Relaxed structures from a DFT study of interstitial Cl at the 30° Shockley partial in Ge (Fd-3m)

They can include metastable forms and reference structures, such as a clean host or a free molecule. Learned potentials proposed many of the starting structures, and made any amorphous part.

The defect in the perfect supercell (ClGe576, charge -1), relaxed in r2SCAN:
577
Lattice="20.8635 -19.6703 0 20.8635 19.6703 0 0 0 16.0607" pbc="T T T"
Ge 20.867 -17.205 0
Ge 23.184 -16.387 0
Ge 16.226 -13.933 0
Ge 23.183 -13.931 0
Ge 18.544 -13.114 0
Ge 25.5 -13.112 0
Ge 11.591 -10.653 -0.001
Ge 18.544 -10.657 0
Ge 25.499 -10.654 0
Ge 13.909 -9.835 -0.001
Ge 20.862 -9.838 -0.001
Ge 27.816 -9.835 -0.001
Ge 13.91 -7.378 -0.001
Ge 20.861 -7.38 -0.001
Ge 27.803 -7.375 0.007
Ge 9.277 -6.556 0
Ge 16.227 -6.559 -0.001
Ge 23.178 -6.559 -0.001
Ge 30.115 -6.555 0.011
Ge 9.275 -4.099 0
Ge 16.228 -4.102 0
Ge 23.181 -4.1 -0.001
Ge 30.132 -4.095 0.003
Ge 37.102 -4.066 0.021
Ge 4.641 -3.277 0.002
Ge 11.592 -3.281 0.001
Ge 18.546 -3.284 0
Ge 25.498 -3.279 -0.001
Ge 32.446 -3.258 0.01
Ge 4.638 -0.819 0.001
Ge 11.591 -0.825 0.001
Ge 18.548 -0.827 0.001
Ge 25.499 -0.82 -0.001
Ge 32.448 -0.805 0.007
Ge 39.418 -0.808 -0.001
Ge 0.007 0.01 0
Ge 6.954 -0.003 0.001
Ge 13.91 -0.007 0.002
Ge 20.865 -0.004 0
Ge 27.817 0.002 -0.001
Ge 34.771 0.004 -0.001
Ge 13.91 2.449 0.001
Ge 6.952 2.454 0.001
Ge 20.864 2.454 0.001
Ge 27.816 2.461 -0.001
Ge 34.771 2.461 0
Ge 16.236 3.249 0.013
Ge 9.267 3.269 0
Ge 23.181 3.279 0
Ge 30.133 3.284 -0.001
Ge 37.09 3.279 0
Ge 9.267 5.725 0
Ge 16.236 5.697 0.012
Ge 23.18 5.738 0
Ge 30.134 5.741 -0.001
Ge 11.581 6.538 -0.002
Ge 18.551 6.536 0.011
Ge 25.498 6.559 0
Ge 32.453 6.56 -0.001
Ge 11.565 8.994 0.021
Ge 18.578 8.991 0.009
Ge 25.503 9.018 0.001
Ge 13.878 9.79 0.048
Ge 20.883 9.838 0.01
Ge 27.82 9.838 0
Ge 20.902 12.3 0.011
Ge 27.824 12.295 0.001
Ge 23.21 13.115 0.013
Ge 16.258 13.158 0.049
Ge 23.189 15.575 0.001
Ge 13.854 12.332 0.086
Ge 19.703 -16.391 2.008
Ge 19.703 -13.934 2.008
Ge 26.658 -13.933 2.009
Ge 15.067 -13.113 2.007
Ge 22.021 -13.114 2.008
Ge 15.068 -10.655 2.007
Ge 22.02 -10.657 2.007
Ge 28.963 -10.653 2.015
Ge 10.433 -9.833 2.007
Ge 17.385 -9.837 2.007
Ge 24.336 -9.837 2.007
Ge 31.275 -9.832 2.017
Ge 10.436 -7.376 2.007
Ge 17.385 -7.379 2.006
Ge 24.33 -7.378 2.009
Ge 31.263 -7.369 2.03
Ge 12.753 -6.558 2.007
Ge 19.702 -6.561 2.006
Ge 26.644 -6.557 2.012
Ge 5.801 -4.097 2.009
Ge 12.752 -4.1 2.008
Ge 19.705 -4.104 2.007
Ge 26.654 -4.098 2.009
Ge 33.596 -4.069 2.03
Ge 8.117 -3.277 2.009
Ge 15.07 -3.283 2.008
Ge 22.022 -3.281 2.006
Ge 28.972 -3.274 2.008
Ge 35.921 -3.259 2.017
Ge 1.161 -0.818 2.008
Ge 8.116 -0.82 2.008
Ge 15.07 -0.826 2.009
Ge 22.023 -0.824 2.007
Ge 28.974 -0.815 2.008
Ge 35.924 -0.806 2.015
Ge 3.478 0.001 2.009
Ge 10.434 -0.002 2.009
Ge 17.392 -0.016 2.013
Ge 24.34 0 2.006
Ge 31.289 0.015 2.011
Ge 38.248 0.003 2.007
Ge 17.394 2.436 2.017
Ge 3.478 2.459 2.008
Ge 10.433 2.456 2.008
Ge 24.34 2.459 2.007
Ge 31.291 2.47 2.009
Ge 38.249 2.46 2.008
Ge 5.795 3.278 2.008
Ge 12.751 3.274 2.009
Ge 19.709 3.266 2.014
Ge 26.657 3.281 2.006
Ge 33.611 3.284 2.007
Ge 12.752 5.732 2.007
Ge 19.709 5.722 2.015
Ge 26.658 5.739 2.007
Ge 33.612 5.74 2.007
Ge 15.077 6.537 2.015
Ge 8.112 6.557 2.007
Ge 22.024 6.556 2.01
Ge 28.975 6.562 2.006
Ge 15.063 8.992 2.032
Ge 22.037 9.017 2.014
Ge 28.979 9.019 2.007
Ge 17.384 9.837 1.998
Ge 24.352 9.836 2.014
Ge 17.406 12.307 2.032
Ge 24.363 12.296 2.017
Ge 19.726 13.113 2.015
Ge 26.675 13.116 2.014
Ge 19.709 15.573 2.007
Ge 22.026 16.393 2.009
Ge 33.56 -6.519 2.077
Ge 20.862 -17.213 4.015
Ge 23.18 -16.393 4.016
Ge 16.226 -13.932 4.015
Ge 23.18 -13.935 4.016
Ge 18.543 -13.114 4.015
Ge 25.497 -13.115 4.016
Ge 11.592 -10.652 4.014
Ge 18.542 -10.657 4.015
Ge 25.489 -10.656 4.018
Ge 13.91 -9.835 4.015
Ge 20.859 -9.839 4.014
Ge 27.803 -9.835 4.019
Ge 13.911 -7.378 4.014
Ge 20.856 -7.381 4.014
Ge 27.794 -7.375 4.024
Ge 9.283 -6.555 4.017
Ge 16.228 -6.56 4.015
Ge 23.17 -6.559 4.014
Ge 30.106 -6.553 4.027
Ge 9.278 -4.097 4.016
Ge 16.229 -4.103 4.015
Ge 23.178 -4.101 4.014
Ge 30.128 -4.092 4.018
Ge 37.085 -4.096 4.016
Ge 4.64 -3.277 4.016
Ge 11.594 -3.279 4.016
Ge 18.548 -3.289 4.016
Ge 25.494 -3.277 4.014
Ge 32.441 -3.251 4.027
Ge 4.639 -0.819 4.016
Ge 11.594 -0.821 4.016
Ge 18.551 -0.834 4.018
Ge 25.497 -0.819 4.014
Ge 32.444 -0.797 4.024
Ge 39.406 -0.821 4.015
Ge -0.002 -0.001 4.015
Ge 6.956 0.001 4.016
Ge 13.912 -0.003 4.016
Ge 20.866 -0.007 4.017
Ge 27.813 0.005 4.014
Ge 34.766 0.014 4.02
Ge 20.868 2.45 4.019
Ge 6.956 2.459 4.016
Ge 13.912 2.455 4.016
Ge 27.816 2.463 4.014
Ge 34.768 2.469 4.018
Ge 9.274 3.28 4.015
Ge 16.234 3.266 4.02
Ge 23.183 3.277 4.016
Ge 30.131 3.291 4.014
Ge 37.088 3.281 4.016
Ge 9.274 5.739 4.015
Ge 16.233 5.722 4.021
Ge 23.184 5.736 4.016
Ge 30.134 5.746 4.014
Ge 11.593 6.559 4.014
Ge 18.548 6.556 4.016
Ge 25.501 6.558 4.016
Ge 32.453 6.562 4.014
Ge 11.588 9.019 4.016
Ge 18.542 9.018 4.008
Ge 25.509 9.016 4.019
Ge 13.909 9.838 4.023
Ge 20.865 9.835 4.016
Ge 27.825 9.838 4.017
Ge 13.898 12.301 4.03
Ge 20.879 12.294 4.02
Ge 27.832 12.296 4.018
Ge 16.224 13.113 4.024
Ge 23.195 13.113 4.02
Ge 23.186 15.572 4.016
Ge 18.543 16.39 4.014
Ge 19.702 -16.393 6.023
Ge 19.702 -13.935 6.023
Ge 26.659 -13.933 6.023
Ge 15.067 -13.111 6.023
Ge 22.019 -13.116 6.023
Ge 15.067 -10.655 6.023
Ge 22.014 -10.658 6.023
Ge 28.971 -10.653 6.022
Ge 10.437 -9.832 6.023
Ge 17.385 -9.837 6.023
Ge 24.328 -9.837 6.023
Ge 31.29 -9.833 6.023
Ge 10.441 -7.375 6.023
Ge 17.384 -7.38 6.023
Ge 24.321 -7.379 6.022
Ge 31.285 -7.373 6.023
Ge 12.756 -6.557 6.023
Ge 19.701 -6.564 6.023
Ge 26.631 -6.555 6.022
Ge 33.607 -6.552 6.023
Ge 5.801 -4.097 6.023
Ge 12.754 -4.099 6.023
Ge 19.706 -4.107 6.023
Ge 26.65 -4.096 6.022
Ge 33.606 -4.09 6.023
Ge 8.118 -3.277 6.023
Ge 15.071 -3.282 6.023
Ge 22.022 -3.284 6.023
Ge 28.967 -3.271 6.022
Ge 35.928 -3.274 6.023
Ge 1.159 -0.821 6.023
Ge 8.117 -0.819 6.023
Ge 15.072 -0.824 6.023
Ge 22.025 -0.827 6.023
Ge 28.97 -0.812 6.022
Ge 35.926 -0.815 6.023
Ge 3.477 0 6.023
Ge 10.435 0.001 6.023
Ge 17.392 -0.012 6.023
Ge 24.34 0 6.023
Ge 31.283 0.026 6.022
Ge 38.247 0 6.023
Ge 17.393 2.444 6.023
Ge 3.477 2.458 6.023
Ge 10.435 2.46 6.023
Ge 24.342 2.458 6.023
Ge 31.288 2.478 6.022
Ge 38.247 2.458 6.023
Ge 5.795 3.279 6.023
Ge 12.753 3.279 6.023
Ge 19.708 3.275 6.023
Ge 26.658 3.281 6.023
Ge 33.608 3.291 6.023
Ge 12.752 5.738 6.023
Ge 19.706 5.735 6.023
Ge 26.66 5.739 6.023
Ge 33.611 5.746 6.023
Ge 8.113 6.558 6.023
Ge 15.072 6.556 6.023
Ge 22.024 6.556 6.023
Ge 28.977 6.563 6.023
Ge 15.067 9.018 6.022
Ge 22.025 9.016 6.023
Ge 28.983 9.019 6.023
Ge 17.389 9.834 6.023
Ge 24.345 9.835 6.023
Ge 17.383 12.295 6.023
Ge 24.356 12.294 6.023
Ge 19.706 13.111 6.023
Ge 26.671 13.115 6.023
Ge 19.703 15.57 6.023
Ge 22.022 16.39 6.023
Ge 20.862 -17.213 8.03
Ge 23.18 -16.393 8.03
Ge 16.226 -13.932 8.03
Ge 23.18 -13.935 8.03
Ge 18.543 -13.114 8.03
Ge 25.497 -13.115 8.03
Ge 11.593 -10.652 8.031
Ge 18.542 -10.657 8.031
Ge 25.489 -10.656 8.027
Ge 13.91 -9.835 8.031
Ge 20.859 -9.839 8.031
Ge 27.803 -9.834 8.025
Ge 13.911 -7.378 8.031
Ge 20.856 -7.381 8.031
Ge 27.794 -7.375 8.021
Ge 9.283 -6.555 8.029
Ge 16.228 -6.56 8.031
Ge 23.17 -6.559 8.031
Ge 30.106 -6.553 8.018
Ge 9.277 -4.097 8.03
Ge 16.229 -4.103 8.03
Ge 23.178 -4.101 8.031
Ge 30.128 -4.092 8.026
Ge 37.085 -4.096 8.03
Ge 4.64 -3.277 8.029
Ge 11.594 -3.279 8.03
Ge 18.548 -3.289 8.03
Ge 25.494 -3.277 8.031
Ge 32.44 -3.25 8.018
Ge 4.639 -0.819 8.03
Ge 11.594 -0.821 8.03
Ge 18.551 -0.834 8.028
Ge 25.497 -0.819 8.031
Ge 32.443 -0.797 8.021
Ge 39.406 -0.821 8.031
Ge -0.002 -0.001 8.03
Ge 6.956 0.001 8.03
Ge 13.912 -0.003 8.029
Ge 20.867 -0.008 8.028
Ge 27.813 0.005 8.031
Ge 34.766 0.014 8.026
Ge 20.868 2.45 8.027
Ge 6.956 2.46 8.03
Ge 13.912 2.455 8.029
Ge 27.816 2.463 8.031
Ge 34.768 2.469 8.028
Ge 9.274 3.28 8.03
Ge 16.234 3.266 8.026
Ge 23.183 3.277 8.03
Ge 30.131 3.291 8.031
Ge 37.088 3.281 8.03
Ge 9.274 5.739 8.03
Ge 16.233 5.722 8.026
Ge 23.184 5.736 8.03
Ge 30.134 5.746 8.031
Ge 11.593 6.559 8.031
Ge 18.548 6.556 8.03
Ge 25.501 6.558 8.03
Ge 32.453 6.562 8.032
Ge 11.588 9.019 8.029
Ge 18.542 9.018 8.038
Ge 25.509 9.016 8.027
Ge 13.909 9.838 8.021
Ge 20.865 9.835 8.03
Ge 27.825 9.838 8.028
Ge 13.899 12.301 8.015
Ge 20.879 12.294 8.025
Ge 27.832 12.296 8.027
Ge 16.224 13.113 8.022
Ge 23.195 13.113 8.025
Ge 23.186 15.572 8.029
Ge 18.543 16.39 8.032
Ge 19.703 -16.391 10.038
Ge 19.703 -13.934 10.037
Ge 26.658 -13.933 10.037
Ge 15.067 -13.113 10.038
Ge 22.021 -13.114 10.038
Ge 15.068 -10.655 10.039
Ge 22.02 -10.657 10.038
Ge 28.963 -10.653 10.03
Ge 10.433 -9.833 10.039
Ge 17.385 -9.837 10.039
Ge 24.336 -9.837 10.038
Ge 31.275 -9.832 10.028
Ge 10.436 -7.376 10.038
Ge 17.385 -7.379 10.039
Ge 24.33 -7.378 10.036
Ge 31.262 -7.369 10.015
Ge 12.753 -6.558 10.038
Ge 19.702 -6.561 10.04
Ge 26.644 -6.557 10.033
Ge 33.559 -6.518 9.966
Ge 5.801 -4.097 10.036
Ge 12.752 -4.1 10.037
Ge 19.705 -4.104 10.039
Ge 26.654 -4.098 10.037
Ge 33.595 -4.069 10.015
Ge 8.117 -3.277 10.037
Ge 15.07 -3.283 10.037
Ge 22.022 -3.281 10.039
Ge 28.971 -3.274 10.036
Ge 35.921 -3.26 10.029
Ge 1.161 -0.818 10.038
Ge 8.116 -0.82 10.037
Ge 15.07 -0.826 10.037
Ge 22.023 -0.824 10.038
Ge 28.974 -0.815 10.036
Ge 35.924 -0.806 10.031
Ge 3.478 0.001 10.037
Ge 10.434 -0.001 10.037
Ge 17.392 -0.016 10.032
Ge 24.34 0 10.039
Ge 31.289 0.015 10.033
Ge 38.248 0.002 10.038
Ge 17.394 2.437 10.029
Ge 3.478 2.459 10.037
Ge 10.433 2.456 10.038
Ge 24.34 2.459 10.039
Ge 31.291 2.47 10.036
Ge 38.249 2.46 10.037
Ge 5.795 3.278 10.037
Ge 12.752 3.274 10.037
Ge 19.709 3.266 10.032
Ge 26.657 3.281 10.039
Ge 33.611 3.284 10.039
Ge 12.752 5.732 10.038
Ge 19.709 5.722 10.031
Ge 26.658 5.739 10.039
Ge 33.612 5.74 10.039
Ge 15.077 6.537 10.031
Ge 8.112 6.557 10.038
Ge 22.024 6.556 10.036
Ge 28.975 6.562 10.039
Ge 15.063 8.992 10.013
Ge 22.037 9.017 10.031
Ge 28.979 9.019 10.038
Ge 17.384 9.837 10.048
Ge 24.353 9.836 10.032
Ge 17.406 12.307 10.013
Ge 24.363 12.295 10.029
Ge 19.726 13.113 10.031
Ge 26.674 13.116 10.032
Ge 19.709 15.573 10.039
Ge 22.026 16.393 10.037
Ge 20.87 -19.66 12.046
Ge 20.867 -17.205 12.045
Ge 23.184 -16.387 12.045
Ge 16.226 -13.933 12.046
Ge 23.183 -13.931 12.045
Ge 18.544 -13.114 12.046
Ge 25.5 -13.112 12.045
Ge 11.591 -10.653 12.046
Ge 18.544 -10.657 12.046
Ge 25.499 -10.654 12.045
Ge 13.909 -9.835 12.046
Ge 20.862 -9.838 12.046
Ge 27.816 -9.835 12.046
Ge 13.91 -7.378 12.046
Ge 20.861 -7.38 12.046
Ge 27.803 -7.375 12.037
Ge 9.277 -6.556 12.045
Ge 16.227 -6.559 12.046
Ge 23.178 -6.559 12.046
Ge 30.115 -6.555 12.034
Ge 9.275 -4.099 12.045
Ge 16.228 -4.102 12.046
Ge 23.181 -4.1 12.046
Ge 30.132 -4.095 12.041
Ge 37.103 -4.066 12.024
Ge 4.641 -3.277 12.044
Ge 11.592 -3.281 12.045
Ge 18.546 -3.284 12.046
Ge 25.498 -3.279 12.046
Ge 32.446 -3.258 12.035
Ge 4.638 -0.819 12.045
Ge 11.591 -0.825 12.045
Ge 18.548 -0.827 12.045
Ge 25.499 -0.82 12.046
Ge 32.448 -0.805 12.038
Ge 39.418 -0.808 12.046
Ge 6.954 -0.003 12.045
Ge 13.91 -0.007 12.044
Ge 20.865 -0.004 12.046
Ge 27.817 0.002 12.046
Ge 34.771 0.004 12.046
Ge 13.91 2.449 12.044
Ge 6.952 2.454 12.045
Ge 20.864 2.454 12.045
Ge 27.816 2.461 12.046
Ge 34.771 2.461 12.046
Ge 16.236 3.25 12.033
Ge 9.267 3.269 12.045
Ge 23.181 3.279 12.046
Ge 30.133 3.284 12.046
Ge 37.09 3.279 12.046
Ge 9.267 5.725 12.046
Ge 16.235 5.697 12.035
Ge 23.18 5.738 12.046
Ge 30.134 5.741 12.046
Ge 11.581 6.538 12.047
Ge 18.551 6.537 12.035
Ge 25.498 6.559 12.045
Ge 32.453 6.559 12.046
Ge 11.565 8.993 12.024
Ge 18.578 8.992 12.037
Ge 25.503 9.017 12.044
Ge 13.876 9.793 11.995
Ge 20.883 9.837 12.035
Ge 27.82 9.838 12.045
Ge 13.854 12.335 11.957
Ge 20.902 12.3 12.035
Ge 27.823 12.295 12.045
Ge 23.21 13.115 12.033
Ge 16.259 13.159 11.996
Ge 23.189 15.575 12.044
Ge 18.559 16.409 12.047
Ge 19.704 -16.39 14.053
Ge 19.705 -13.933 14.053
Ge 26.661 -13.93 14.053
Ge 15.067 -13.113 14.053
Ge 22.023 -13.113 14.053
Ge 15.068 -10.656 14.053
Ge 22.022 -10.656 14.053
Ge 28.984 -10.65 14.053
Ge 10.432 -9.834 14.053
Ge 17.385 -9.837 14.053
Ge 24.339 -9.836 14.053
Ge 10.434 -7.376 14.053
Ge 17.386 -7.379 14.053
Ge 24.338 -7.377 14.053
Ge 31.256 -7.361 14.053
Ge 12.751 -6.558 14.053
Ge 19.703 -6.56 14.053
Ge 26.654 -6.557 14.053
Ge 33.551 -6.512 14.053
Ge 5.797 -4.099 14.053
Ge 12.751 -4.1 14.053
Ge 19.705 -4.103 14.053
Ge 26.658 -4.098 14.053
Ge 33.587 -4.066 14.053
Ge 8.113 -3.283 14.053
Ge 15.069 -3.282 14.053
Ge 22.022 -3.281 14.053
Ge 28.977 -3.277 14.053
Ge 35.931 -3.285 14.053
Ge 1.173 -0.803 14.053
Ge 8.11 -0.827 14.053
Ge 15.069 -0.825 14.053
Ge 22.023 -0.823 14.053
Ge 28.976 -0.818 14.053
Ge 35.93 -0.826 14.053
Ge 3.487 0.011 14.053
Ge 10.426 -0.013 14.053
Ge 17.389 -0.008 14.053
Ge 24.34 0 14.053
Ge 31.293 0.006 14.053
Ge 38.248 0.002 14.053
Ge 10.422 2.439 14.053
Ge 17.389 2.448 14.053
Ge 3.483 2.466 14.053
Ge 24.34 2.459 14.053
Ge 31.293 2.463 14.053
Ge 38.249 2.459 14.053
Ge 5.798 3.282 14.053
Ge 12.736 3.251 14.053
Ge 19.706 3.273 14.053
Ge 26.657 3.281 14.053
Ge 33.612 3.281 14.053
Ge 12.737 5.699 14.053
Ge 19.704 5.73 14.053
Ge 26.657 5.739 14.053
Ge 33.612 5.739 14.053
Ge 15.069 6.45 14.054
Ge 8.114 6.559 14.053
Ge 22.021 6.558 14.053
Ge 28.975 6.561 14.053
Ge 15.067 8.898 14.051
Ge 22.028 9.018 14.053
Ge 28.978 9.018 14.053
Ge 10.439 9.839 14.053
Ge 17.448 9.79 14.053
Ge 24.345 9.836 14.053
Cl 15.072 11.471 14.052
Ge 17.494 12.332 14.054
Ge 24.349 12.295 14.053
Ge 19.803 13.148 14.053
Ge 26.665 13.113 14.053
Ge 19.735 15.597 14.053
Ge 22.042 16.415 14.053
Ge 18.559 16.408 16.059
